Relaxed surfaces of Y4BeS2 (Cmcm)

Miller indices refer to the conventional cell with roughly a = 3.9 Å, b = 12.6 Å, c = 13.3 Å. A slab's termination, or an adsorbate's site, needn't be the most stable one. Unless it was free, the lattice is the bulk crystal's, which may come from another functional.

A (130) slab (8 Be, 16 S and 32 Y atoms, net moment 3.7 μB), relaxed in r2SCAN:
56
Lattice="8.615 0 0 0 13.3763 0 0 0 25.8753" pbc="T T F"
Be 2.188 10.032 7.879
Y 5.113 10.032 7.923
S 5.912 7.461 8.176
S 5.912 12.603 8.176
Y 8.526 8.333 8.323
Y 8.526 11.732 8.323
S 0.805 0.904 8.705
S 0.805 5.785 8.705
Y 3.355 6.742 8.768
Y 3.355 13.323 8.768
Y 6.791 1.558 9.271
Y 6.791 5.13 9.271
Be 4.512 3.344 9.609
Y 1.632 3.344 9.72
Y 2.578 10.032 10.508
Be 8.313 10.032 10.594
Y 5.956 8.333 10.978
Y 5.956 11.732 10.978
S 3.341 7.505 11.288
S 3.341 12.56 11.288
Y 0.735 0.019 11.443
Y 0.735 6.67 11.443
S 6.777 0.8 11.835
S 6.777 5.889 11.835
Y 4.172 1.654 11.98
Y 4.172 5.034 11.98
Y 7.594 3.344 12.435
Be 1.796 3.344 12.524
Be 5.726 10.032 13.352
Y 8.542 10.032 13.441
Y 3.349 8.342 13.895
Y 3.349 11.722 13.895
S 0.744 7.488 14.04
S 0.744 12.577 14.04
Y 6.786 6.707 14.432
Y 6.786 13.358 14.432
S 4.18 0.817 14.587
S 4.18 5.872 14.587
Y 1.566 1.645 14.897
Y 1.566 5.043 14.897
Be 7.823 3.344 15.282
Y 4.943 3.344 15.367
Y 5.89 10.032 16.155
Be 3.009 10.032 16.266
Y 0.73 8.246 16.604
Y 0.73 11.818 16.604
Y 4.167 0.054 17.108
Y 4.167 6.635 17.108
S 6.717 7.592 17.17
S 6.717 12.473 17.17
Y 7.61 1.645 17.553
Y 7.61 5.044 17.553
S 1.609 0.773 17.699
S 1.609 5.915 17.699
Y 2.408 3.344 17.952
Be 5.333 3.344 17.996

A (011) slab (6 Be, 12 S and 24 Y atoms, net moment 2 μB), relaxed in r2SCAN:
42
Lattice="3.8774 0 0 0 18.4524 0 0 0 30.0517" pbc="T T F"
Y 0 1.577 8.01
S 0 17.449 8.56
Y 0 5.059 9.085
Be 1.939 2.906 9.389
S 1.939 6.952 9.485
Y 0 15.068 9.714
Y 1.939 17.974 10.478
Y 0 8.47 10.713
S 1.939 10.431 10.951
Y 0 2.649 11.448
Y 0 12.231 11.723
Be 1.939 14.477 11.728
Y 1.939 5.745 12.142
S 0 0.111 12.351
Y 0 15.994 13.24
S 1.939 3.246 13.265
Be 0 7.336 13.547
Y 1.939 9.567 13.591
Y 1.939 0.72 14.211
S 0 11.378 14.277
Y 0 3.908 15.026
Y 1.939 13.134 15.026
Y 1.939 7.095 15.84
S 0 14.889 15.775
Be 0 0.479 16.505
Y 1.939 16.701 16.461
S 1.939 4.569 16.787
Y 0 10.274 16.812
S 0 7.704 17.701
Y 1.939 2.07 17.91
Be 1.939 11.79 18.324
Y 0 14.037 18.329
Y 0 5.166 18.604
S 1.939 15.837 19.1
Y 0 17.798 19.339
Y 1.939 8.294 19.574
Y 0 11.2 20.337
S 1.939 0.863 20.566
Be 1.939 4.909 20.663
Y 0 2.756 20.967
S 0 8.818 21.492
Y 0 6.238 22.042

A (134) slab (10 Be, 20 S and 40 Y atoms, net moment 5 μB), relaxed in r2SCAN:
70
Lattice="8.615 0 0 1.8558 17.6023 0 0 0 26.8721" pbc="T T F"
Y 6.862 1.867 7.918
Be 0.93 2.241 8.062
S 7.574 13.256 8.345
Y 2.696 16.852 8.463
Y 3.457 3.485 8.574
S 6.07 4.387 8.552
Y 8.664 5.006 9.211
S 2.62 5.955 9.284
Y 5.275 14.088 9.36
S 2.608 14.342 9.591
Y 4.248 0.098 9.793
Y 7.621 11.027 9.789
Be 7.139 0.094 9.958
Y 5.237 6.577 9.95
Y 8.631 14.771 10.337
S 5.098 11.605 10.458
Y 1.759 8.163 10.644
Y 0.846 1.674 10.678
Be 7.527 8.228 10.701
S 3.468 2.44 10.984
Y 6.049 3.276 11.217
Y 2.633 12.244 11.423
S 8.65 4.038 11.666
S 8.567 12.444 11.865
Y 3.384 15.836 11.936
Be 6.305 15.757 11.893
Y 2.657 4.831 11.971
Y 5.16 9.296 11.972
S 2.578 9.768 12.674
Y 6.005 12.916 12.739
Y 8.629 17.365 12.724
Y 7.929 6.407 12.763
Be 5.071 6.454 12.845
S 0.771 0.562 13.163
Y 3.38 1.364 13.436
Y 8.615 10.165 13.436
S 5.988 2.166 13.709
Be 3.544 13.876 14.027
Y 8.602 2.965 14.148
Y 2.61 7.414 14.133
Y 9.301 13.923 14.109
S 6.037 10.562 14.198
Y 5.231 4.494 14.936
Y 3.455 11.034 14.9
Y 5.958 15.499 14.901
Be 2.31 4.572 14.979
S 8.663 7.886 15.007
S 8.58 16.292 15.206
Y 5.982 8.086 15.449
Y 2.566 17.054 15.655
S 3.291 0.288 15.888
Y 5.913 1.054 16.194
Be 9.703 12.102 16.172
Y 6.856 12.167 16.228
S 3.517 8.725 16.414
Y 8.599 5.559 16.535
Be 8.236 2.633 16.914
Y 3.378 13.753 16.922
Y 2.511 2.629 17.079
Y 0.994 9.303 17.083
S 6.007 5.988 17.281
Y 3.34 6.242 17.512
S 5.995 14.375 17.588
Y 8.566 15.323 17.661
S 2.546 15.943 18.32
Y 5.158 16.845 18.298
Y 5.919 3.478 18.409
S 1.041 7.074 18.527
Be 5.83 0.487 18.81
Y 8.512 0.86 18.955

A (012) slab (8 Be, 16 S and 32 Y atoms, net moment 8.2 μB), relaxed in r2SCAN:
56
Lattice="3.8774 0 0 0 28.7262 0 0 0 27.252" pbc="T T F"
S 0 1.355 7.71
S 0 14.891 8.885
Y 1.939 9.232 8.989
Y 0 5.89 9.103
Y 1.939 12.952 9.056
Y 1.939 2.41 9.165
S 0 18.678 9.175
Y 0 27.931 9.191
Be 0 22.699 9.304
Y 1.939 20.619 9.384
Y 1.939 24.719 9.544
Y 1.939 16.733 9.562
Be 0 10.959 10
S 1.939 6.994 10.575
S 0 3.68 10.685
Be 1.939 28.422 11.295
Y 0 14.615 11.775
Y 1.939 11.445 12.039
Y 0 18.617 11.993
Y 0 22.525 12.004
Y 0 8.131 12.116
S 1.939 20.565 12.096
Y 1.939 4.869 12.267
S 1.939 24.453 12.3
Y 0 26.409 12.257
Y 0 1.522 12.427
Be 1.939 16.508 12.726
S 0 12.599 13.596
S 1.939 9.294 13.656
Be 0 5.385 14.526
Y 1.939 20.371 14.825
Y 0 17.024 14.985
Y 1.939 24.21 14.995
S 0 26.167 14.952
Y 1.939 13.762 15.136
S 0 1.328 15.156
Y 0 10.449 15.213
Y 1.939 28.094 15.248
Y 1.939 3.276 15.26
Y 1.939 7.278 15.477
Be 0 22.197 15.957
S 1.939 18.213 16.567
S 0 14.899 16.677
Be 1.939 10.935 17.252
Y 0 5.161 17.69
Y 0 25.9 17.708
Y 0 1.274 17.868
Be 1.939 27.92 17.948
S 1.939 3.215 18.077
Y 1.939 16.003 18.149
Y 0 19.483 18.087
Y 1.939 22.688 18.061
Y 0 8.941 18.196
Y 0 12.662 18.263
S 1.939 7.002 18.367
S 1.939 20.538 19.542

A (023) slab (6 Be, 12 S and 24 Y atoms, net moment 4.3 μB), relaxed in r2SCAN with the first 16 atoms held:
42
Lattice="3.8774 0 0 1.9387 23.2906 0 0 0 25.9579" pbc="T T F"
Y 1.939 21.367 11.008
Y 1.939 1.362 11.3
Y 3.877 4.647 11.592
Y 1.939 7.96 11.844
Y 1.939 11.798 12.465
S 3.877 13.715 12.803
S 3.877 2.309 12.971
Be 3.877 9.658 13.035
Y 1.939 15.608 13.125
Be 3.877 21.559 13.215
S 1.939 5.617 13.279
S 3.877 17.502 13.447
Y 1.939 19.418 13.785
Y 1.939 23.257 14.406
Y 1.939 3.279 14.658
Y 3.877 6.564 14.95
Y 1.939 18.855 8.039
Y 3.877 22.729 7.994
Y 3.877 2.829 8.321
Y 3.877 6.579 8.889
S 1.939 8.528 8.955
S 3.877 20.368 9.263
Be 1.939 4.437 9.504
S 3.877 0.4 9.597
S 1.939 12.297 9.696
Y 3.877 10.272 9.811
Be 1.939 16.46 9.898
Y 3.877 14.239 10.132
Y 3.877 18.172 10.903
Y 1.939 9.843 15.304
Y 3.877 12.996 15.467
Be 1.939 15.052 15.856
Y 3.877 17.118 16.091
Y 3.877 20.983 16.422
S 1.939 7.489 16.639
S 1.939 19.009 16.588
Be 3.877 3.528 16.742
S 3.877 10.745 17.037
S 1.939 22.732 17.297
Y 1.939 1.383 17.363
Y 1.939 5.102 17.986
Y 3.877 8.387 18.26

A (023) slab (6 Be, 12 S and 24 Y atoms, net moment 3.6 μB), relaxed in r2SCAN with the first 16 atoms held:
42
Lattice="3.8774 0 0 1.9387 23.2906 0 0 0 25.9986" pbc="T T F"
Y 1.939 23.257 11.048
Y 1.939 3.279 11.3
Y 3.877 6.564 11.592
Y 1.939 9.85 11.885
Y 3.877 13.162 12.136
Y 3.877 17.001 12.757
S 1.939 18.917 13.095
S 1.939 7.512 13.263
Be 1.939 14.861 13.328
Y 3.877 20.811 13.418
Be 3.877 3.471 13.507
S 3.877 10.82 13.572
S 1.939 22.704 13.74
Y 1.939 1.33 14.078
Y 1.939 5.169 14.699
Y 3.877 8.482 14.95
Y 1.94 21.652 7.855
Y 1.94 1.243 8.077
Y 3.878 4.659 8.287
Y 1.939 8.031 8.602
Y 1.939 11.74 9.181
S 3.878 13.678 9.236
S 3.878 2.341 9.637
Be 3.878 9.601 9.813
S 1.939 5.616 9.9
S 3.879 17.383 10.002
Be 3.879 21.455 9.979
Y 1.939 15.403 10.156
Y 1.941 19.302 10.403
Y 1.939 11.715 15.278
Y 3.878 15.031 15.849
Y 1.913 18.28 15.767
Be 3.874 20.298 16.126
Y 1.943 22.312 16.398
Y 3.878 2.887 16.714
S 1.94 0.914 16.868
Be 1.939 8.663 17.019
S 3.877 12.577 17.005
S 1.941 16.129 17.255
S 1.939 4.624 17.595
Y 3.877 6.548 17.645
Y 3.877 10.2 18.132

A (012) slab (8 Be, 16 S and 32 Y atoms, net moment 7 μB), relaxed in r2SCAN:
56
Lattice="3.8774 0 0 0 28.7262 0 0 0 27.0233" pbc="T T F"
S 0 3.76 7.64
S 1.939 20.5 8.742
Y 0 14.84 8.856
Y 0 18.561 8.938
Y 1.939 4.871 9.044
Y 1.939 11.431 9.021
S 1.939 24.295 9.013
Y 0 26.244 9.237
Be 1.939 28.331 9.165
Y 0 8.122 9.271
Y 0 1.76 9.367
Y 0 22.341 9.417
Be 1.939 16.554 9.887
S 0 12.616 10.456
S 1.939 9.329 10.691
Be 0 5.328 11.288
Y 1.939 20.225 11.639
Y 1.939 24.26 11.825
Y 0 17.072 11.921
S 0 26.203 11.942
Y 1.939 28.166 11.85
Y 1.939 13.795 11.968
S 0 1.367 12.138
Y 1.939 3.335 12.172
Y 0 10.518 12.202
Y 1.939 7.135 12.346
Be 0 22.155 12.517
S 0 14.915 13.539
S 1.939 18.227 13.485
Be 1.939 10.987 14.506
Y 0 26.007 14.678
Y 1.939 22.624 14.822
Y 0 1.081 14.852
S 1.939 3.049 14.885
S 1.939 6.938 15.081
Y 1.939 16.07 15.102
Y 0 19.347 15.055
Y 0 4.976 15.173
Y 0 8.882 15.199
Y 0 12.916 15.385
Be 1.939 27.814 15.735
S 0 23.813 16.332
S 1.939 20.526 16.567
Be 0 16.588 17.137
Y 1.939 10.801 17.607
Y 1.939 2.656 17.656
Y 1.939 6.898 17.787
Y 1.939 25.02 17.752
Be 0 4.811 17.858
S 0 8.847 18.01
Y 0 21.711 18.003
Y 0 28.271 17.98
Y 1.939 14.581 18.085
Y 1.939 18.301 18.167
S 0 12.642 18.282
S 1.939 0.656 19.383

A (132) slab (8 Be, 16 S and 32 Y atoms, net moment 3.7 μB), relaxed in r2SCAN:
56
Lattice="8.615 0 0 -3.3796 14.5484 0 0 0 25.4031" pbc="T T F"
Y 2.417 9.548 7.893
S -0.09 10.486 8.082
S 0.791 3.049 8.417
Y 1.576 0.433 8.568
Be 4.269 0.887 8.579
S 5.965 4.767 8.643
Y 5.96 11.095 8.75
Y 6.801 2.2 8.764
Y 3.386 3.82 8.865
Y -0.022 5.554 9.093
S 3.34 11.738 9.137
Y 5.15 7.293 9.283
Be 2.311 7.277 9.398
Y 0.753 12.493 9.735
Y -0.074 8.712 10.28
S 5.954 9.395 10.817
Y 4.177 13.818 10.818
Be -1.594 13.848 11.086
Y 4.147 1.054 11.21
Y 0.752 2.757 11.314
Y 3.346 9.991 11.342
S 6.787 1.877 11.385
S 3.364 3.63 11.49
Y 5.991 4.475 11.523
Be -0.309 6.192 11.924
Y 2.578 6.201 11.902
S 0.774 10.711 11.887
Y -1.827 11.358 12.472
Y 5.969 7.615 12.931
S 3.368 8.263 13.516
Y 1.564 12.773 13.501
Be 4.45 12.782 13.479
S 4.157 0.795 13.913
Y -1.849 14.498 13.88
S 0.734 2.548 14.019
Y 6.769 1.668 14.089
Y 0.796 8.982 14.061
Y 3.374 3.371 14.193
Be 5.735 5.125 14.317
Y -0.035 5.156 14.585
S -1.813 9.578 14.586
Y 4.215 10.261 15.123
Y 3.388 6.48 15.668
Be 1.831 11.696 16.005
Y -1.008 11.68 16.12
S 0.802 7.235 16.267
Y 4.164 13.419 16.31
Y 4.135 0.605 16.538
Y 0.72 2.225 16.639
Y -1.819 7.879 16.653
Be 3.253 3.538 16.824
Y 5.945 3.992 16.835
S -1.823 14.206 16.76
S 6.73 1.376 16.986
S 4.231 8.487 17.321
Y 1.724 9.425 17.51

A (025) slab (10 Be, 20 S and 40 Y atoms, net moment 8.9 μB), relaxed in r2SCAN with the first 29 atoms held:
70
Lattice="3.8774 0 0 1.9387 34.4778 0 0 0 29.0003" pbc="T T F"
Y 3.877 29.966 12.111
Be 1.939 0.691 12.46
Y 1.939 26.693 12.521
Be 3.877 18.218 12.581
Y 3.877 23.421 12.931
Y 1.939 20.13 13.386
Y 1.939 16.246 13.592
S 1.939 31.271 13.554
S 3.877 14.302 13.668
S 3.877 10.464 13.84
Y 1.939 12.383 13.754
Y 1.939 8.52 13.915
S 3.877 27.973 13.953
Y 1.939 4.637 14.121
Y 3.877 1.346 14.577
Be 3.877 6.549 14.926
Be 1.939 24.075 15.047
Y 3.877 32.551 14.987
Y 1.939 29.278 15.396
Y 3.877 25.987 15.852
S 1.939 2.651 16.02
S 1.939 20.16 16.134
Y 3.877 22.104 16.058
Y 3.877 18.241 16.219
S 1.939 16.322 16.305
Y 3.877 14.378 16.381
S 1.939 33.831 16.419
Y 3.877 10.494 16.587
Y 1.939 7.204 17.042
Be 3.877 6.506 8.462
S 3.877 2.487 8.629
Y 1.939 8.414 8.553
Y 1.939 4.452 8.682
S 1.939 19.53 8.721
S 1.939 33.159 8.678
Y 3.877 31.248 9.032
Y 1.939 0.567 9.18
Y 3.877 27.504 9.289
Y 1.939 24.206 9.693
Y 3.877 20.766 10.023
Be 1.939 29.319 10.122
Y 1.939 17.593 10.473
Be 1.939 12.372 10.897
Y 3.877 14.421 10.949
Y 3.877 10.355 11.114
S 3.877 25.42 11.082
S 1.939 8.445 11.249
Y 3.877 6.506 11.256
Y 3.877 2.643 11.439
S 1.939 4.567 11.378
S 1.939 22.123 11.45
Y 1.939 33.164 11.598
Y 3.877 4.136 17.261
Be 3.877 29.937 17.383
Be 1.939 12.453 17.483
Y 1.939 0.611 17.784
Y 1.939 31.745 18.213
Y 1.939 24.176 18.312
S 3.877 8.564 18.475
Y 1.939 27.986 18.451
Y 1.939 20.313 18.815
S 3.877 26.073 18.784
S 3.877 22.268 18.874
S 1.939 5.114 18.959
Y 1.939 16.249 19.017
Be 3.877 18.266 19.009
Y 3.877 13.072 19.571
Y 1.939 9.906 19.912
Y 3.877 6.528 20.127
S 3.877 11.087 21.271

A (010) slab (4 Be, 8 S and 16 Y atoms, net moment 7.4 μB), relaxed in r2SCAN:
28
Lattice="3.8774 0 0 0 13.3763 0 0 0 27.3703" pbc="T T F"
Y 0 1.622 7.924
Y 0 5.066 7.924
S 0 7.631 8.703
S 0 12.434 8.703
Be 1.939 3.344 9.072
Y 0 10.032 9.95
Y 1.939 6.745 10.437
Y 1.939 13.32 10.437
Y 0 3.344 11.168
Be 1.939 10.032 11.965
S 0 0.792 12.226
S 0 5.896 12.226
Y 0 8.338 13.373
Y 0 11.726 13.373
Y 1.939 1.65 13.997
Y 1.939 5.038 13.997
S 1.939 7.48 15.144
S 1.939 12.584 15.144
Be 0 3.344 15.406
Y 1.939 10.032 16.202
Y 0 0.056 16.933
Y 0 6.632 16.933
Y 1.939 3.344 17.42
Be 0 10.032 18.299
S 1.939 0.943 18.668
S 1.939 5.746 18.668
Y 1.939 8.31 19.446
Y 1.939 11.754 19.446

A (025) slab (10 Be, 20 S and 40 Y atoms, net moment 8 μB), relaxed in r2SCAN with the first 25 atoms held:
70
Lattice="3.8774 0 0 1.9387 34.4778 0 0 0 28.0275" pbc="T T F"
Y 1.939 5.848 11.958
Y 3.877 2.557 12.413
S 3.877 13.698 12.581
Y 1.939 33.151 12.62
S 3.877 31.207 12.695
Y 1.939 29.288 12.781
Y 1.939 25.425 12.942
S 3.877 27.369 12.867
S 1.939 10.4 12.98
Y 1.939 21.542 13.148
Y 3.877 18.251 13.604
Y 1.939 14.978 14.014
Be 3.877 23.454 13.953
Be 3.877 6.503 14.074
Y 3.877 11.705 14.424
Y 1.939 8.414 14.879
S 1.939 19.556 15.047
Y 1.939 4.531 15.085
Y 1.939 0.668 15.247
S 3.877 2.587 15.161
S 1.939 33.227 15.333
S 3.877 16.258 15.446
Y 3.877 31.283 15.408
Y 3.877 27.399 15.614
Y 1.939 24.109 16.07
S 3.877 15.414 7.645
S 3.877 1.946 7.733
S 3.877 19.101 7.78
Y 1.939 13.521 8.072
Y 1.939 17.351 8.05
Y 1.939 9.855 8.286
Y 3.877 6.597 8.709
Y 1.939 3.149 9.068
Be 3.877 11.622 9.207
Y 1.939 34.445 9.437
Be 1.939 29.287 10
Y 3.878 31.288 9.981
S 1.939 7.816 10.103
S 1.939 25.314 10.12
Y 3.877 27.248 10.183
S 1.939 21.559 10.318
Y 3.877 19.609 10.381
S 3.877 4.533 10.476
Y 3.877 15.543 10.596
Y 3.877 23.425 10.689
Y 1.939 12.394 11.159
Be 1.939 17.552 11.431
Be 1.939 0.61 11.523
Y 3.877 9.118 11.517
Be 1.939 12.436 16.417
Y 3.877 20.853 16.486
Be 1.939 29.348 16.51
Y 1.939 17.538 16.87
Y 3.877 6.619 17.34
Y 3.877 14.327 17.439
Y 3.877 10.457 17.503
S 3.877 25.425 17.556
Y 3.876 2.751 17.844
S 1.938 8.524 17.808
S 1.938 4.709 17.899
S 1.939 22.133 17.923
Be 1.94 0.704 18.025
Y 1.944 33.171 18.046
Y 3.879 29.996 18.593
Be 3.877 18.275 18.832
Y 1.939 26.811 18.962
Y 3.877 23.349 19.308
Y 1.939 20.06 19.706
Y 1.939 16.42 19.941
S 3.877 28.016 20.296

A (131) slab (8 Be, 16 S and 32 Y atoms, net moment 4.9 μB), relaxed in r2SCAN with the first 19 atoms held:
56
Lattice="8.615 0 0 2.6177 13.6788 0 0 0 26.1982" pbc="T T F"
Be 1.819 1.273 10.969
Y 7.595 1.267 10.999
Y 5.96 9.779 11.289
S 3.351 10.535 11.696
Y 9.377 11.286 12.121
S 6.788 12.037 12.547
Y 4.179 12.793 12.954
Y 8.542 7.626 13.244
Be 5.702 7.62 13.273
S 9.348 5.007 13.439
Y 3.342 5.863 13.377
Y 6.759 4.148 13.52
S 4.17 3.288 13.601
Y 1.561 2.432 13.663
Y 4.977 0.669 13.796
Be 7.816 0.675 13.767
Y 3.342 9.181 14.086
S 9.348 9.937 14.493
Y 6.759 10.688 14.919
S 5.926 6.15 7.678
S 9.373 4.439 7.757
Y 8.537 7.004 7.948
Y 5.138 8.723 7.935
Be 2.209 8.784 7.877
Y 3.359 5.259 8.077
Y 1.576 1.933 8.345
Be 4.233 2.368 8.345
Y 6.772 3.656 8.252
Y 8.522 10.306 8.641
S 5.92 11.182 8.743
Y 3.332 11.799 9.371
S 9.397 12.648 9.653
Y 6.788 13.4 10.083
Y 2.561 8.21 10.455
Be 8.292 8.209 10.504
Y 5.962 6.449 10.579
Y 9.354 4.68 10.674
S 3.333 5.607 10.688
Y 4.142 3.043 10.908
S 6.768 3.876 10.871
S 4.158 11.439 15.319
Y 10.173 12.18 15.783
Y 5.909 7.045 15.993
Y 9.357 5.215 16.078
Be 3.042 7.042 16.078
Y 4.177 3.451 16.226
Y 7.569 1.854 16.339
S 6.718 4.435 16.415
Y 2.354 0.074 16.474
Be 5.197 0.185 16.466
S 1.582 2.688 16.604
Y 9.345 8.678 16.817
S 6.733 9.284 17.435
Y 4.121 10.069 17.564
Y 7.665 11.718 18.217
S 10.206 10.794 18.263
